Relaxed structures from a DFT study of the etch step (*O)Si(OH)3 + H2O(g) + H2O(g) → *OH + H2O(g) + Si(OH)4(g) (H2O breaking the last Si-O back bond, with a second H2O as the proton's relay; once the site has reacted with 2 H2O) on amorphous SiO2 with 4.1 OH per nm²

They can include metastable forms, forms that only their symmetry keeps from distorting, and reference structures, such as a clean host or a free molecule. Many lattices were held, and may come from another functional. Learned potentials proposed many of the starting structures, and made any amorphous part.

A slab (16 H, 62 O and 29 Si atoms), relaxed in r2SCAN+rVV10 with the first 34 atoms held:
107
Lattice="12.0481 0 0 -0.1842 12.0409 0 0 0 27.5" pbc="T T F"
H 6.495 8.504 6
H 1.397 2.37 6.221
H 5.891 4.253 6.189
H 11.44 11.547 6.235
O 0.269 11.591 6.618
O 0.771 2.226 6.933
O 8.161 3.645 7.092
H 10.633 4.226 7.212
Si 6.606 3.958 7.436
Si 6.571 8.685 7.449
Si 0.771 0.764 7.654
O 7.192 10.182 7.743
H 2.94 4.14 7.884
Si 9.444 3.98 8.027
O 5.941 2.668 8.148
O 7.549 7.546 8.092
O 5.076 8.57 8.086
O 2.237 0.405 8.21
O 6.488 5.182 8.481
O 9.145 0.083 8.704
O 11.695 0.874 8.784
O 9.067 5.368 8.81
O 3.884 10.753 8.875
O 9.703 2.679 8.951
Si 7.654 6.183 8.968
Si 7.948 10.878 9
Si 3.326 0.06 9.347
Si 10.2 1.178 9.301
Si 4.285 9.267 9.312
O 8.806 9.659 9.647
O 2.968 8.441 9.835
O 6.863 11.426 10.101
O 5.329 9.28 10.562
O 2.308 11.819 10.685
Si 2.952 4.262 9.355
O 2.964 5.86 9.492
Si 5.351 2.514 9.636
O 4.481 1.149 9.663
O 4.32 3.696 10.017
O 1.721 3.569 10.196
O 7.364 6.47 10.526
O 6.652 2.661 10.572
Si 2.866 7.019 10.585
O 10.242 1.023 10.905
Si 9.287 9.556 11.197
O 1.456 6.786 11.354
O 10.846 9.886 11.394
O 4.168 7.027 11.56
Si 1.275 3.238 11.731
Si 7.156 11.56 11.719
O 11.723 3.023 11.796
O 8.99 8.088 11.78
Si 7.502 2.594 11.947
O 9.046 3.125 11.905
Si 4.996 8.394 11.913
Si 7.708 7.118 11.955
O 8.449 10.65 12.042
Si 10.363 2.165 12.055
Si 2.07 0.261 12.161
O 7.638 1.012 12.219
O 2.074 1.903 12.271
O 0.376 11.785 12.322
O 6.426 7.955 12.513
O 1.675 4.515 12.683
Si 11.646 10.421 12.692
Si 1.23 6.083 12.799
O 6.031 11.064 12.781
O 4.026 9.221 12.902
O 6.696 3.407 13.059
O 8.088 6.008 13.054
O 0.614 9.224 13.091
O 2.823 11.594 13.274
O 11.751 6.16 13.369
O 10.406 1.458 13.494
H 3.664 2.446 13.539
O 2.059 7.048 13.831
O 10.668 10.864 13.909
O 4.482 2.242 14.004
Si 3.476 10.289 13.989
Si 5.624 3.349 14.281
Si 1.324 8.434 14.322
Si 6.204 10.97 14.419
O 4.987 4.807 14.536
Si 10.776 0.324 14.597
Si 8.357 6.145 14.648
H 5.538 5.551 14.822
O 7.112 9.673 14.839
H 8.068 9.812 14.843
Si 11.268 6.64 14.865
O 9.708 7.037 14.857
O 2.397 9.482 14.921
O 4.694 10.735 14.949
O 7.114 0.195 15.101
O 0.192 0.741 15.178
H 6.905 7.766 15.185
H 6.736 1.097 15.254
O 8.558 4.664 15.302
O 0.141 7.913 15.32
O 7.071 6.822 15.366
H 8.752 0.252 15.594
O 6.441 2.725 15.565
H 7.268 3.212 15.727
H 9.428 4.522 15.703
O 9.711 0.286 15.797
O 11.351 5.393 15.915
H 0.453 0.363 16.022
H 0.145 4.964 16.086

A slab (20 H, 64 O and 29 Si atoms), relaxed in r2SCAN+rVV10 with the first 34 atoms held:
113
Lattice="12.0481 0 0 -0.1842 12.0409 0 0 0 27.5" pbc="T T F"
H 6.495 8.504 6
H 1.397 2.37 6.221
H 5.891 4.253 6.189
H 11.44 11.547 6.235
O 0.269 11.591 6.618
O 0.771 2.226 6.933
O 8.161 3.645 7.092
H 10.633 4.226 7.212
Si 6.606 3.958 7.436
Si 6.571 8.685 7.449
Si 0.771 0.764 7.654
O 7.192 10.182 7.743
H 2.94 4.14 7.884
Si 9.444 3.98 8.027
O 5.941 2.668 8.148
O 7.549 7.546 8.092
O 5.076 8.57 8.086
O 2.237 0.405 8.21
O 6.488 5.182 8.481
O 9.145 0.083 8.704
O 11.695 0.874 8.784
O 9.067 5.368 8.81
O 3.884 10.753 8.875
O 9.703 2.679 8.951
Si 7.654 6.183 8.968
Si 7.948 10.878 9
Si 3.326 0.06 9.347
Si 10.2 1.178 9.301
Si 4.285 9.267 9.312
O 8.806 9.659 9.647
O 2.968 8.441 9.835
O 6.863 11.426 10.101
O 5.329 9.28 10.562
O 2.308 11.819 10.685
Si 2.917 4.256 9.356
O 2.947 5.858 9.499
Si 5.349 2.517 9.649
O 4.483 1.148 9.651
O 4.294 3.695 10.001
O 1.686 3.594 10.209
O 7.352 6.484 10.518
Si 2.833 7.026 10.574
O 6.584 2.719 10.662
O 10.207 0.984 10.897
Si 9.307 9.568 11.187
O 1.441 6.8 11.362
O 10.88 9.823 11.368
O 4.163 7.048 11.532
Si 1.197 3.231 11.732
Si 7.17 11.531 11.729
O 11.65 2.989 11.752
O 8.956 8.122 11.797
O 8.993 3.067 11.911
Si 7.709 7.116 11.948
Si 4.997 8.419 11.913
O 8.535 10.715 12.01
Si 2.048 0.277 12.149
Si 10.309 2.122 12.053
Si 7.433 2.583 12.051
O 2 1.903 12.248
H 4.529 5.499 12.186
O 7.528 0.98 12.262
O 0.366 11.765 12.275
H 4.504 3.918 12.357
O 6.386 7.878 12.522
O 1.474 4.516 12.705
O 4.227 4.763 12.749
Si 11.674 10.389 12.655
Si 1.148 6.098 12.797
O 6.126 10.861 12.788
O 3.989 9.22 12.881
O 8.137 5.973 12.989
O 0.682 9.222 13.035
O 4.78 2.091 13.294
O 6.772 3.343 13.284
O 11.666 6.28 13.336
O 2.822 11.626 13.278
O 10.375 1.396 13.487
H 4.047 1.581 13.66
O 2.009 7.02 13.857
O 10.72 10.817 13.895
H 4.761 4.703 14.04
Si 3.476 10.306 13.98
Si 1.323 8.45 14.31
Si 6.274 10.716 14.429
Si 5.718 2.709 14.548
Si 10.871 0.287 14.568
Si 8.466 5.924 14.567
Si 11.246 6.71 14.863
O 9.657 6.998 14.904
O 6.965 9.288 14.858
O 2.405 9.488 14.916
O 4.724 10.709 14.915
O 0.322 0.742 15.019
O 5.205 4.372 14.952
O 8.93 4.438 15.019
H 7.901 9.371 15.076
O 7.19 11.821 15.142
H 7.873 2.776 15.183
H 5.919 5.021 15.171
H 7.192 0.763 15.256
H 6.787 7.225 15.259
O 0.095 8.007 15.294
O 7.108 6.316 15.393
O 7.075 2.302 15.472
H 9.75 4.408 15.535
O 4.693 1.946 15.659
H 8.822 12.013 15.735
O 9.932 0.25 15.872
H 0.603 0.501 15.904
O 11.456 5.463 15.897
H 0.292 5.133 16.078
H 5.035 1.923 16.555

A slab (20 H, 64 O and 29 Si atoms), relaxed in r2SCAN+rVV10 with the first 34 atoms held:
113
Lattice="12.0481 0 0 -0.1842 12.0409 0 0 0 27.5" pbc="T T F"
H 6.495 8.504 6
H 1.397 2.37 6.221
H 5.891 4.253 6.189
H 11.44 11.547 6.235
O 0.269 11.591 6.618
O 0.771 2.226 6.933
O 8.161 3.645 7.092
H 10.633 4.226 7.212
Si 6.606 3.958 7.436
Si 6.571 8.685 7.449
Si 0.771 0.764 7.654
O 7.192 10.182 7.743
H 2.94 4.14 7.884
Si 9.444 3.98 8.027
O 5.941 2.668 8.148
O 7.549 7.546 8.092
O 5.076 8.57 8.086
O 2.237 0.405 8.21
O 6.488 5.182 8.481
O 9.145 0.083 8.704
O 11.695 0.874 8.784
O 9.067 5.368 8.81
O 3.884 10.753 8.875
O 9.703 2.679 8.951
Si 7.654 6.183 8.968
Si 7.948 10.878 9
Si 3.326 0.06 9.347
Si 10.2 1.178 9.301
Si 4.285 9.267 9.312
O 8.806 9.659 9.647
O 2.968 8.441 9.835
O 6.863 11.426 10.101
O 5.329 9.28 10.562
O 2.308 11.819 10.685
Si 2.944 4.253 9.355
O 2.972 5.856 9.487
Si 5.354 2.515 9.642
O 4.481 1.15 9.66
O 4.32 3.702 10.007
O 1.714 3.573 10.2
O 7.352 6.463 10.534
O 6.63 2.672 10.612
Si 2.85 7.019 10.569
O 10.248 1.013 10.902
Si 9.294 9.536 11.192
O 1.453 6.768 11.344
O 10.86 9.853 11.362
O 4.173 7.036 11.539
Si 1.265 3.219 11.734
Si 7.164 11.538 11.719
O 11.711 3.011 11.807
O 8.995 8.064 11.769
O 9.044 3.108 11.923
Si 4.999 8.419 11.916
Si 7.502 2.563 11.982
Si 7.703 7.117 11.966
O 8.445 10.615 12.037
Si 10.357 2.143 12.066
Si 2.065 0.257 12.163
O 7.69 0.981 12.2
O 2.047 1.887 12.262
H 4.603 5.507 12.33
O 0.383 11.75 12.327
O 6.418 7.967 12.52
O 1.652 4.5 12.69
Si 11.664 10.372 12.665
Si 1.211 6.069 12.791
O 6.019 11.076 12.778
O 4.002 9.22 12.886
H 5.936 3.9 12.959
O 4.692 4.802 12.994
O 8.033 6.022 13.093
O 0.638 9.18 13.057
O 6.694 3.265 13.174
O 11.737 6.162 13.347
O 2.832 11.602 13.276
O 10.396 1.411 13.497
O 2.065 7.018 13.817
H 4.727 5.261 13.865
O 10.662 10.778 13.866
Si 3.455 10.281 13.988
Si 1.327 8.408 14.314
Si 6.157 11.092 14.427
H 2.927 3.736 14.453
Si 10.656 0.206 14.565
Si 8.341 6.167 14.686
H 6.174 3.066 14.795
Si 11.289 6.604 14.87
O 9.733 6.988 14.874
O 2.393 9.459 14.912
O 7.212 9.948 14.916
O 4.67 10.723 14.945
O 6.831 0.466 15.033
H 8.073 10.287 15.209
O 0.009 0.453 15.345
H 6.223 1.199 15.285
O 8.425 4.69 15.337
O 0.15 7.893 15.309
H 7.04 7.923 15.256
H 8.538 0.487 15.385
O 3.007 3.557 15.398
O 7.14 6.972 15.435
O 9.407 0.08 15.578
O 5.645 2.803 15.584
O 4.846 5.365 15.598
H 9.217 4.494 15.849
H 5.67 5.836 15.814
H 0.122 1.24 15.882
O 11.454 5.358 15.903
Si 4.466 3.839 16.062
H 0.288 5.039 16.121
O 4.245 3.652 17.655
H 4.996 3.345 18.166

A slab (20 H, 64 O and 29 Si atoms), relaxed in r2SCAN+rVV10 with the first 34 atoms held:
113
Lattice="12.0481 0 0 -0.1842 12.0409 0 0 0 27.5" pbc="T T F"
H 6.495 8.504 6
H 1.397 2.37 6.221
H 5.891 4.253 6.189
H 11.44 11.547 6.235
O 0.269 11.591 6.618
O 0.771 2.226 6.933
O 8.161 3.645 7.092
H 10.633 4.226 7.212
Si 6.606 3.958 7.436
Si 6.571 8.685 7.449
Si 0.771 0.764 7.654
O 7.192 10.182 7.743
H 2.94 4.14 7.884
Si 9.444 3.98 8.027
O 5.941 2.668 8.148
O 7.549 7.546 8.092
O 5.076 8.57 8.086
O 2.237 0.405 8.21
O 6.488 5.182 8.481
O 9.145 0.083 8.704
O 11.695 0.874 8.784
O 9.067 5.368 8.81
O 3.884 10.753 8.875
O 9.703 2.679 8.951
Si 7.654 6.183 8.968
Si 7.948 10.878 9
Si 3.326 0.06 9.347
Si 10.2 1.178 9.301
Si 4.285 9.267 9.312
O 8.806 9.659 9.647
O 2.968 8.441 9.835
O 6.863 11.426 10.101
O 5.329 9.28 10.562
O 2.308 11.819 10.685
Si 2.952 4.26 9.358
O 2.966 5.857 9.501
Si 5.354 2.513 9.636
O 4.483 1.147 9.668
O 4.32 3.691 10.023
O 1.72 3.559 10.192
O 7.365 6.476 10.525
O 6.661 2.658 10.566
Si 2.864 7.021 10.591
O 10.239 1.016 10.905
Si 9.296 9.558 11.193
O 1.456 6.793 11.357
O 10.861 9.884 11.362
O 4.17 7.03 11.563
Si 1.275 3.243 11.732
Si 7.16 11.555 11.719
O 11.728 3.001 11.808
O 8.99 8.095 11.78
Si 7.506 2.592 11.944
O 9.054 3.106 11.931
Si 4.996 8.398 11.915
Si 7.71 7.123 11.956
O 8.466 10.663 12.033
Si 10.371 2.142 12.07
Si 2.072 0.265 12.158
O 7.621 1.011 12.227
O 2.089 1.909 12.272
O 0.377 11.796 12.335
O 6.427 7.961 12.515
O 1.671 4.525 12.667
Si 11.664 10.405 12.663
Si 1.212 6.091 12.804
O 6.039 11.048 12.78
O 4.023 9.231 12.896
O 6.684 3.426 13.034
O 8.082 6.004 13.047
O 0.658 9.232 13.048
H 3.766 2.508 13.334
O 11.733 6.199 13.344
O 2.828 11.613 13.28
O 10.431 1.417 13.505
O 2.057 7.048 13.835
O 10.661 10.812 13.87
O 4.444 2.34 14.001
Si 3.467 10.29 13.989
Si 5.639 3.412 14.271
Si 1.317 8.439 14.312
Si 6.196 10.97 14.421
O 5.024 4.878 14.537
Si 10.723 0.244 14.591
Si 8.37 6.148 14.641
H 5.598 5.61 14.826
O 9.691 7.075 14.83
Si 11.253 6.654 14.863
O 2.39 9.487 14.916
O 7.111 9.689 14.861
H 8.06 9.843 14.946
O 4.684 10.745 14.944
O 7.077 0.22 15.088
H 6.691 1.116 15.247
H 6.898 7.745 15.198
O 0.111 0.59 15.305
O 8.595 4.671 15.291
O 0.112 7.957 15.285
H 3.169 1.929 15.365
O 7.061 6.797 15.355
H 8.665 0.226 15.55
H 1.658 1.588 15.47
O 6.415 2.754 15.557
H 2.571 5.137 15.584
H 9.478 4.553 15.683
O 9.625 0.169 15.752
H 7.24 3.227 15.765
O 2.382 2.057 15.917
O 11.371 5.416 15.885
H 2.063 3.711 15.979
O 1.833 4.675 15.997
H 0.256 5.071 16
H 0.165 0.308 16.225

A slab (20 H, 64 O and 29 Si atoms), relaxed in r2SCAN+rVV10 with the first 34 atoms held:
113
Lattice="12.0481 0 0 -0.1842 12.0409 0 0 0 27.5" pbc="T T F"
H 6.495 8.504 6
H 1.397 2.37 6.221
H 5.891 4.253 6.189
H 11.44 11.547 6.235
O 0.269 11.591 6.618
O 0.771 2.226 6.933
O 8.161 3.645 7.092
H 10.633 4.226 7.212
Si 6.606 3.958 7.436
Si 6.571 8.685 7.449
Si 0.771 0.764 7.654
O 7.192 10.182 7.743
H 2.94 4.14 7.884
Si 9.444 3.98 8.027
O 5.941 2.668 8.148
O 7.549 7.546 8.092
O 5.076 8.57 8.086
O 2.237 0.405 8.21
O 6.488 5.182 8.481
O 9.145 0.083 8.704
O 11.695 0.874 8.784
O 9.067 5.368 8.81
O 3.884 10.753 8.875
O 9.703 2.679 8.951
Si 7.654 6.183 8.968
Si 7.948 10.878 9
Si 3.326 0.06 9.347
Si 10.2 1.178 9.301
Si 4.285 9.267 9.312
O 8.806 9.659 9.647
O 2.968 8.441 9.835
O 6.863 11.426 10.101
O 5.329 9.28 10.562
O 2.308 11.819 10.685
Si 2.955 4.245 9.356
O 2.952 5.844 9.514
Si 5.355 2.51 9.639
O 4.477 1.152 9.659
O 4.336 3.706 10.022
O 1.737 3.506 10.167
O 7.353 6.45 10.538
O 6.649 2.643 10.589
Si 2.851 7.022 10.585
O 10.267 1.014 10.903
Si 9.273 9.535 11.2
O 1.439 6.823 11.346
O 10.832 9.871 11.4
O 4.173 7.02 11.56
Si 1.287 3.228 11.717
Si 7.153 11.559 11.717
O 11.736 3.032 11.784
O 8.993 8.056 11.753
Si 7.552 2.578 11.93
O 9.084 3.132 11.865
Si 4.989 8.412 11.916
Si 10.389 2.168 12.041
Si 7.692 7.123 11.968
O 8.409 10.605 12.049
Si 2.048 0.244 12.157
O 7.726 1 12.197
O 2.045 1.881 12.281
O 0.361 11.752 12.328
O 6.426 8.01 12.498
O 1.734 4.536 12.589
Si 11.646 10.376 12.698
H 4.698 5.454 12.777
Si 1.218 6.073 12.774
O 5.969 11.166 12.76
O 3.999 9.228 12.886
O 6.82 3.392 13.086
O 7.994 6.071 13.139
O 0.603 9.181 13.111
O 11.75 6.129 13.336
O 2.776 11.579 13.289
O 10.424 1.46 13.49
H 3.575 2.415 13.482
O 4.523 2.32 13.636
O 4.775 5.045 13.649
O 2.076 7.011 13.811
Si 5.466 3.609 13.936
O 10.67 10.82 13.914
Si 3.43 10.265 13.992
Si 1.311 8.369 14.341
Si 6.095 11.198 14.405
Si 10.596 0.258 14.556
Si 8.273 6.404 14.721
Si 11.23 6.571 14.846
O 9.726 7.141 14.782
O 2.378 9.437 14.928
O 7.202 10.121 14.904
O 4.632 10.766 14.938
O 6.728 0.596 15.021
H 6.093 1.313 15.151
O 0.78 3.371 15.162
H 3.369 5.142 15.22
H 7.098 8.271 15.173
H 8.055 10.505 15.179
O 0.154 7.815 15.33
H 8.484 0.598 15.394
O 11.904 0.693 15.447
H 0.576 2.456 15.413
O 7.13 7.32 15.375
O 9.297 0.069 15.497
O 5.858 3.523 15.517
H 1.669 3.612 15.509
O 8.295 4.986 15.53
H 11.829 4.53 15.639
H 6.689 3.987 15.741
O 11.205 5.295 15.825
O 3.086 4.551 15.935
H 9.18 4.751 15.856
H 0.057 0.147 16.212
H 3.92 4.192 16.269

A slab (20 H, 64 O and 29 Si atoms), relaxed in r2SCAN+rVV10 with the first 34 atoms held:
113
Lattice="12.0481 0 0 -0.1842 12.0409 0 0 0 27.5" pbc="T T F"
H 6.495 8.504 6
H 1.397 2.37 6.221
H 5.891 4.253 6.189
H 11.44 11.547 6.235
O 0.269 11.591 6.618
O 0.771 2.226 6.933
O 8.161 3.645 7.092
H 10.633 4.226 7.212
Si 6.606 3.958 7.436
Si 6.571 8.685 7.449
Si 0.771 0.764 7.654
O 7.192 10.182 7.743
H 2.94 4.14 7.884
Si 9.444 3.98 8.027
O 5.941 2.668 8.148
O 7.549 7.546 8.092
O 5.076 8.57 8.086
O 2.237 0.405 8.21
O 6.488 5.182 8.481
O 9.145 0.083 8.704
O 11.695 0.874 8.784
O 9.067 5.368 8.81
O 3.884 10.753 8.875
O 9.703 2.679 8.951
Si 7.654 6.183 8.968
Si 7.948 10.878 9
Si 3.326 0.06 9.347
Si 10.2 1.178 9.301
Si 4.285 9.267 9.312
O 8.806 9.659 9.647
O 2.968 8.441 9.835
O 6.863 11.426 10.101
O 5.329 9.28 10.562
O 2.308 11.819 10.685
Si 2.959 4.258 9.359
O 2.99 5.854 9.525
Si 5.357 2.505 9.636
O 4.482 1.145 9.665
O 4.324 3.685 10.03
O 1.719 3.55 10.171
O 7.364 6.464 10.537
O 6.668 2.642 10.558
Si 2.864 7.026 10.603
O 10.251 1.018 10.903
Si 9.287 9.546 11.196
O 1.453 6.797 11.358
O 10.852 9.876 11.361
O 4.168 7.042 11.597
Si 1.273 3.247 11.715
Si 7.162 11.567 11.717
O 11.73 3.01 11.806
O 9 8.074 11.767
Si 7.532 2.593 11.926
O 9.072 3.13 11.906
Si 4.998 8.429 11.928
Si 7.703 7.13 11.97
O 8.437 10.634 12.037
Si 2.048 0.262 12.148
Si 10.373 2.151 12.061
O 7.699 1.016 12.199
O 2.072 1.905 12.255
O 0.354 11.795 12.314
O 6.434 8.008 12.507
O 1.696 4.528 12.632
Si 11.664 10.393 12.656
Si 1.222 6.084 12.807
O 6.003 11.154 12.778
O 4.029 9.269 12.9
O 6.722 3.429 13.018
O 0.669 9.232 13.044
O 8.009 6.056 13.122
H 3.681 2.353 13.176
H 4.73 5.464 13.175
O 2.783 11.618 13.287
O 11.752 6.17 13.359
O 10.417 1.424 13.499
O 4.463 2.218 13.732
O 2.079 7.053 13.817
O 10.668 10.794 13.866
Si 5.459 3.477 14.027
O 4.702 4.904 13.959
Si 3.455 10.314 13.997
Si 1.328 8.433 14.308
Si 6.138 11.187 14.425
Si 10.634 0.218 14.561
Si 8.289 6.323 14.715
O 9.72 7.09 14.817
Si 11.26 6.638 14.872
O 2.396 9.486 14.919
O 7.187 10.041 14.908
O 4.649 10.832 14.945
O 6.872 0.542 15.036
H 3.133 1.739 15.187
H 7.059 8.14 15.198
H 8.049 10.365 15.216
H 6.371 1.349 15.268
O 0.135 7.94 15.284
H 8.531 0.47 15.428
O 11.994 0.6 15.394
H 1.613 1.48 15.414
O 7.124 7.191 15.396
O 6.003 3.143 15.524
O 8.35 4.867 15.457
H 2.617 5.095 15.527
O 9.399 0.038 15.578
O 2.383 1.962 15.757
H 2.077 3.649 15.78
H 6.789 3.666 15.771
O 1.829 4.604 15.787
H 9.207 4.67 15.863
O 11.363 5.418 15.915
H 0.229 5.041 15.996
H 0.021 0.212 16.271

A slab (20 H, 64 O and 29 Si atoms), relaxed in r2SCAN+rVV10 with the first 34 atoms held:
113
Lattice="12.0481 0 0 -0.1842 12.0409 0 0 0 27.5" pbc="T T F"
H 6.495 8.504 6
H 1.397 2.37 6.221
H 5.891 4.253 6.189
H 11.44 11.547 6.235
O 0.269 11.591 6.618
O 0.771 2.226 6.933
O 8.161 3.645 7.092
H 10.633 4.226 7.212
Si 6.606 3.958 7.436
Si 6.571 8.685 7.449
Si 0.771 0.764 7.654
O 7.192 10.182 7.743
H 2.94 4.14 7.884
Si 9.444 3.98 8.027
O 5.941 2.668 8.148
O 7.549 7.546 8.092
O 5.076 8.57 8.086
O 2.237 0.405 8.21
O 6.488 5.182 8.481
O 9.145 0.083 8.704
O 11.695 0.874 8.784
O 9.067 5.368 8.81
O 3.884 10.753 8.875
O 9.703 2.679 8.951
Si 7.654 6.183 8.968
Si 7.948 10.878 9
Si 3.326 0.06 9.347
Si 10.2 1.178 9.301
Si 4.285 9.267 9.312
O 8.806 9.659 9.647
O 2.968 8.441 9.835
O 6.863 11.426 10.101
O 5.329 9.28 10.562
O 2.308 11.819 10.685
Si 2.955 4.253 9.354
O 2.956 5.853 9.495
Si 5.352 2.514 9.639
O 4.473 1.156 9.66
O 4.333 3.712 10.018
O 1.741 3.532 10.189
O 7.358 6.446 10.541
O 6.63 2.661 10.604
Si 2.86 7.018 10.58
O 10.259 1.01 10.901
Si 9.282 9.541 11.201
O 1.459 6.782 11.357
O 10.839 9.871 11.417
O 4.19 7.015 11.539
Si 1.285 3.215 11.726
O 9 8.058 11.749
Si 7.156 11.556 11.717
O 11.735 3.013 11.779
O 9.073 3.139 11.845
Si 7.544 2.582 11.938
Si 4.995 8.41 11.912
Si 10.372 2.167 12.035
Si 7.699 7.128 11.968
O 8.419 10.613 12.044
Si 2.059 0.231 12.166
O 7.71 1.003 12.193
O 2.057 1.875 12.292
O 0.374 11.744 12.333
O 6.432 8.012 12.494
H 4.732 5.418 12.597
O 1.687 4.498 12.662
Si 11.643 10.382 12.724
Si 1.22 6.06 12.794
O 5.981 11.139 12.759
O 3.992 9.209 12.879
O 6.826 3.386 13.115
O 0.591 9.173 13.134
O 7.998 6.084 13.15
O 2.806 11.571 13.287
O 11.752 6.125 13.362
O 10.38 1.48 13.484
H 3.617 2.349 13.495
O 4.687 4.999 13.466
O 4.546 2.302 13.75
O 2.079 7.001 13.825
Si 5.45 3.647 13.917
O 10.672 10.848 13.929
Si 3.448 10.251 13.996
Si 1.318 8.371 14.356
Si 6.117 11.193 14.406
Si 10.658 0.3 14.574
Si 8.271 6.446 14.728
O 9.737 7.149 14.796
Si 11.238 6.583 14.867
O 2.4 9.423 14.931
O 7.267 10.171 14.918
O 4.665 10.72 14.936
O 6.675 0.62 14.996
H 5.957 1.268 15.015
H 3.243 5.382 15.154
H 7.153 8.349 15.181
H 8.099 10.599 15.202
O 12.012 0.645 15.383
H 8.566 0.703 15.39
O 7.14 7.39 15.356
O 0.176 7.804 15.356
O 9.343 0.135 15.517
H 0.259 1.564 15.491
O 5.785 3.749 15.506
O 8.254 5.04 15.561
H 6.64 4.175 15.722
H 1.797 3.772 15.916
H 11.877 4.611 15.892
O 3.118 4.787 15.907
H 9.125 4.767 15.886
O 11.18 5.312 15.859
O 0.923 3.309 16.053
H 4.013 4.451 16.086
H 0.913 3.116 16.998

A slab (14 H, 59 O and 28 Si atoms), relaxed in r2SCAN+rVV10 with the first 34 atoms held:
101
Lattice="12.0481 0 0 -0.1842 12.0409 0 0 0 27.5" pbc="T T F"
H 6.495 8.504 6
H 1.397 2.37 6.221
H 5.891 4.253 6.189
H 11.44 11.547 6.235
O 0.269 11.591 6.618
O 0.771 2.226 6.933
O 8.161 3.645 7.092
H 10.633 4.226 7.212
Si 6.606 3.958 7.436
Si 6.571 8.685 7.449
Si 0.771 0.764 7.654
O 7.192 10.182 7.743
H 2.94 4.14 7.884
Si 9.444 3.98 8.027
O 5.941 2.668 8.148
O 7.549 7.546 8.092
O 5.076 8.57 8.086
O 2.237 0.405 8.21
O 6.488 5.182 8.481
O 9.145 0.083 8.704
O 11.695 0.874 8.784
O 9.067 5.368 8.81
O 3.884 10.753 8.875
O 9.703 2.679 8.951
Si 7.654 6.183 8.968
Si 7.948 10.878 9
Si 3.326 0.06 9.347
Si 10.2 1.178 9.301
Si 4.285 9.267 9.312
O 8.806 9.659 9.647
O 2.968 8.441 9.835
O 6.863 11.426 10.101
O 5.329 9.28 10.562
O 2.308 11.819 10.685
Si 2.942 4.27 9.352
O 2.974 5.869 9.494
Si 5.346 2.521 9.649
O 4.485 1.148 9.661
O 4.311 3.703 10.002
O 1.708 3.587 10.19
O 7.344 6.468 10.527
Si 2.871 7.022 10.591
O 6.58 2.681 10.687
O 10.262 1.038 10.904
Si 9.285 9.524 11.193
O 1.456 6.791 11.351
O 10.838 9.889 11.371
O 4.171 7.04 11.575
Si 1.28 3.248 11.732
Si 7.158 11.522 11.709
O 11.72 3.051 11.812
O 9.018 8.039 11.75
O 9.046 3.14 11.914
Si 7.689 7.137 11.948
Si 4.991 8.416 11.921
Si 7.527 2.541 11.995
Si 10.372 2.181 12.053
O 8.4 10.56 12.058
Si 2.055 0.276 12.15
O 7.758 0.958 12.152
O 2.049 1.902 12.244
O 0.365 11.786 12.321
O 6.442 8.03 12.501
O 1.689 4.525 12.676
Si 11.653 10.406 12.665
Si 1.223 6.082 12.791
O 5.972 11.151 12.755
O 4.013 9.245 12.899
O 7.993 6.045 13.087
O 0.629 9.215 13.05
O 6.762 3.069 13.324
O 2.802 11.616 13.275
O 11.745 6.142 13.357
O 10.396 1.454 13.49
O 2.05 7.044 13.83
H 7.222 3.684 13.926
O 10.666 10.817 13.882
Si 3.443 10.301 13.985
Si 1.303 8.429 14.307
H 6.539 1.456 14.376
Si 6.107 11.219 14.4
Si 10.617 0.253 14.554
Si 8.241 6.284 14.679
O 6.733 0.662 14.909
Si 11.285 6.582 14.875
O 9.719 6.914 14.9
O 2.369 9.487 14.911
O 4.643 10.797 14.938
O 7.184 10.156 14.992
O 8.098 4.752 15.23
H 8.056 10.543 15.197
O 0.106 7.92 15.283
H 7.168 8.195 15.257
H 8.498 0.571 15.352
O 11.931 0.685 15.407
O 7.157 7.232 15.392
O 9.314 0.057 15.501
O 11.496 5.381 15.943
H 8.3 4.566 16.149
H 0.313 4.981 16.057
H 0.1 0.165 16.184
